Relaxed surfaces of HfMoAl6 (P4/mmm)

Miller indices refer to the conventional cell with roughly a = 3.8 Å, c = 8.6 Å. A slab's termination, or an adsorbate's site, needn't be the most stable one. Unless it was free, the lattice is the bulk crystal's, which may come from another functional.

A (112) slab (30 Al, 5 Hf and 5 Mo atoms), relaxed in r2SCAN:
40
Lattice="5.4405 0 0 0 10.1338 0 0 0 24.222" pbc="T T F"
Al 2.72 7.385 7.273
Al 2.72 2.154 7.437
Al 1.297 4.528 7.446
Al 4.144 4.528 7.446
Hf 0 7.171 7.511
Al 1.316 9.824 7.55
Al 4.125 9.824 7.55
Mo 0 2.032 7.765
Hf 2.72 5.744 9.712
Al 1.358 3.129 9.8
Al 4.082 3.129 9.8
Al 0 5.678 9.772
Al 1.356 8.306 9.811
Al 4.084 8.306 9.811
Mo 2.72 0.63 9.854
Al 0 0.662 9.888
Al 1.36 1.72 12.127
Al 4.08 1.72 12.127
Hf 0 4.292 12.111
Al 2.72 4.292 12.111
Al 1.36 6.865 12.095
Al 4.08 6.865 12.095
Mo 0 9.359 12.111
Al 2.72 9.359 12.111
Al 0 7.923 14.334
Al 1.356 0.279 14.411
Al 4.084 0.279 14.411
Al 0 2.906 14.45
Al 1.358 5.455 14.422
Al 4.082 5.455 14.422
Mo 2.72 7.954 14.368
Hf 2.72 2.84 14.51
Mo 0 6.552 16.457
Hf 0 1.414 16.711
Al 1.316 8.894 16.672
Al 4.125 8.894 16.672
Al 1.297 4.057 16.776
Al 4.144 4.057 16.776
Al 2.72 6.43 16.785
Al 2.72 1.199 16.949

A (111) slab (48 Al, 8 Hf and 8 Mo atoms), relaxed in r2SCAN:
64
Lattice="5.4405 0 0 0 17.9437 0 0 0 25.3689" pbc="T T F"
Al 2.72 17.329 7.131
Hf 0 17.826 7.514
Al 1.376 6.196 8.226
Al 4.064 6.196 8.226
Al 1.282 15.298 8.166
Al 4.159 15.298 8.166
Al 0 3.853 8.664
Al 2.72 13.042 8.763
Mo 2.72 3.974 9.04
Mo 0 13.038 9.095
Al 1.356 1.643 9.412
Al 4.084 1.643 9.412
Al 1.329 10.721 9.416
Al 4.112 10.721 9.416
Al 2.72 8.29 9.543
Hf 0 8.09 9.938
Al 0 17.033 10.137
Hf 2.72 17.061 10.085
Al 1.358 5.557 10.752
Al 4.082 5.557 10.752
Al 1.358 14.598 10.818
Al 4.083 14.598 10.818
Mo 0 3.209 11.429
Al 2.72 3.203 11.446
Mo 2.72 12.21 11.416
Al 0 12.213 11.478
Al 1.356 0.825 12.026
Al 4.084 0.825 12.026
Al 1.364 9.812 11.951
Al 4.077 9.812 11.951
Hf 2.72 7.347 12.534
Al 0 7.324 12.616
Hf 0 16.27 12.835
Al 2.72 16.293 12.752
Al 1.364 4.848 13.343
Al 4.076 4.848 13.343
Al 1.357 13.805 13.417
Al 4.084 13.805 13.417
Al 0 2.47 13.923
Mo 2.72 2.464 13.939
Al 2.72 11.403 13.89
Mo 0 11.407 13.953
Al 1.362 0.115 14.617
Al 4.078 0.115 14.617
Al 1.362 9.018 14.551
Al 4.078 9.018 14.551
Al 2.72 6.584 15.231
Hf 0 6.555 15.284
Hf 2.72 15.527 15.43
Al 0 15.327 15.826
Al 1.364 4.03 15.957
Al 4.077 4.03 15.957
Al 1.391 12.896 15.953
Al 4.049 12.896 15.953
Mo 0 1.699 16.329
Mo 2.72 10.579 16.274
Al 0 10.574 16.606
Al 2.72 1.82 16.705
Al 1.344 17.42 17.143
Al 4.097 17.42 17.143
Al 1.438 8.318 17.202
Al 4.002 8.318 17.202
Hf 2.72 5.79 17.855
Al 0 6.288 18.237

A (101) slab (36 Al, 6 Hf and 6 Mo atoms), relaxed in r2SCAN:
48
Lattice="7.6941 0 0 0 9.3752 0 0 0 25.5247" pbc="T T F"
Al 1.955 0.04 7.595
Al 7.664 3.943 7.751
Al 7.576 1.31 8.425
Al 3.95 1.442 8.426
Al 1.915 5.642 8.4
Al 5.771 5.709 8.352
Hf 0.071 7.782 9.073
Hf 3.785 7.767 9.092
Mo 1.852 3.037 9.428
Mo 5.836 3.048 9.464
Al 3.861 4.937 10.031
Al 5.761 0.373 10.095
Al 1.928 0.427 10.202
Al 7.686 5.022 10.191
Al 5.78 6.987 10.89
Al 3.846 2.331 11.043
Al 1.916 6.967 10.957
Al 0.004 2.295 11.094
Al 3.864 8.965 11.844
Al 1.929 4.228 11.892
Al 5.767 4.223 11.912
Al 7.679 8.96 11.854
Mo 5.772 1.522 12.748
Hf 3.85 6.213 12.734
Mo 1.925 1.539 12.777
Hf 0.003 6.223 12.791
Al 1.92 8.213 13.613
Al 5.776 8.208 13.633
Al 0.017 3.471 13.68
Al 3.832 3.476 13.671
Al 3.851 0.766 14.43
Al 7.693 0.73 14.482
Al 1.933 5.449 14.634
Al 5.763 5.469 14.567
Al 5.775 2.634 15.322
Al 3.839 7.413 15.334
Al 1.914 2.688 15.43
Al 0.014 7.499 15.494
Mo 1.989 0.013 16.06
Mo 5.699 0.024 16.096
Hf 7.632 4.669 16.433
Hf 3.918 4.654 16.451
Al 0.103 1.619 17.099
Al 3.729 1.751 17.1
Al 5.762 6.794 17.125
Al 1.924 6.727 17.173
Al 3.817 8.493 17.773
Al 5.802 3.021 17.93

A (113) slab (72 Al, 12 Hf and 12 Mo atoms), relaxed in r2SCAN:
96
Lattice="5.4405 0 0 0 23.6384 0 0 0 26.8064" pbc="T T F"
Al 2.72 0.487 7.522
Hf 0 0.075 7.561
Al 1.35 14.478 8.012
Al 4.09 14.478 8.012
Al 1.305 2.669 8.103
Al 4.135 2.669 8.103
Al 0 16.823 8.39
Al 2.72 5.061 8.483
Mo 2.72 16.654 8.703
Mo 0 4.874 8.779
Al 1.432 19.101 8.828
Al 4.009 19.101 8.828
Al 1.299 7.359 8.933
Al 4.142 7.359 8.933
Al 0 21.422 8.952
Al 2.72 9.915 9.143
Hf 2.72 21.8 9.227
Hf 0 9.862 9.471
Al 1.345 12.387 9.874
Al 4.096 12.387 9.874
Al 1.349 0.667 9.994
Al 4.092 0.667 9.994
Al 2.72 14.774 10.43
Mo 2.72 3.067 10.548
Mo 0 14.837 10.48
Al 0 3.09 10.591
Al 1.371 17.301 10.897
Al 4.07 17.301 10.897
Al 1.36 5.514 10.987
Al 4.08 5.514 10.987
Hf 0 19.867 11.32
Al 2.72 19.855 11.272
Al 0 7.988 11.431
Hf 2.72 8.057 11.429
Al 1.363 10.563 11.926
Al 4.078 10.563 11.926
Al 1.355 22.391 11.866
Al 4.086 22.391 11.866
Al 2.72 1.217 12.44
Al 0 12.986 12.388
Mo 2.72 12.976 12.391
Mo 0 1.186 12.474
Al 1.362 15.449 12.873
Al 4.079 15.449 12.873
Al 1.36 3.658 12.981
Al 4.08 3.658 12.981
Al 0 17.99 13.341
Hf 2.72 18.013 13.34
Hf 0 6.175 13.467
Al 2.72 6.198 13.465
Al 1.36 20.53 13.826
Al 4.08 20.53 13.826
Al 1.359 8.739 13.933
Al 4.082 8.739 13.933
Mo 2.72 23.002 14.332
Mo 0 11.212 14.416
Al 2.72 11.202 14.419
Al 0 22.971 14.366
Al 1.365 1.797 14.941
Al 4.075 1.797 14.941
Al 1.357 13.625 14.881
Al 4.083 13.625 14.881
Hf 0 16.131 15.378
Al 2.72 16.2 15.376
Al 0 4.333 15.534
Hf 2.72 4.321 15.486
Al 1.36 18.674 15.82
Al 4.081 18.674 15.82
Al 1.349 6.887 15.909
Al 4.091 6.887 15.909
Al 2.72 21.097 16.215
Mo 2.72 9.351 16.326
Mo 0 21.121 16.259
Al 0 9.414 16.376
Al 1.371 23.521 16.812
Al 4.069 23.521 16.812
Al 1.376 11.801 16.932
Al 4.065 11.801 16.932
Hf 2.72 14.326 17.335
Hf 0 2.388 17.579
Al 0 14.273 17.663
Al 2.72 2.766 17.855
Al 1.422 16.829 17.873
Al 4.019 16.829 17.873
Al 1.288 5.087 17.978
Al 4.152 5.087 17.978
Mo 2.72 19.314 18.027
Mo 0 7.534 18.103
Al 0 19.127 18.324
Al 2.72 7.365 18.416
Al 1.415 21.519 18.704
Al 4.025 21.519 18.704
Al 1.37 9.71 18.794
Al 4.07 9.71 18.794
Hf 2.72 0.474 19.246
Al 0 0.063 19.285
